Relaxed crystal structures

SrMnO2 (I-42d), relaxed in r2SCAN+U:
{"group": "I-42d", "cell": {"a": 5.772, "c": 7.352}, "sites": [["Mn", "4a", 0, 0, 0], ["Sr", "4b", 0, 0, 0.5], ["O", "8d", 0.1985, 0.25, 0.125]]}
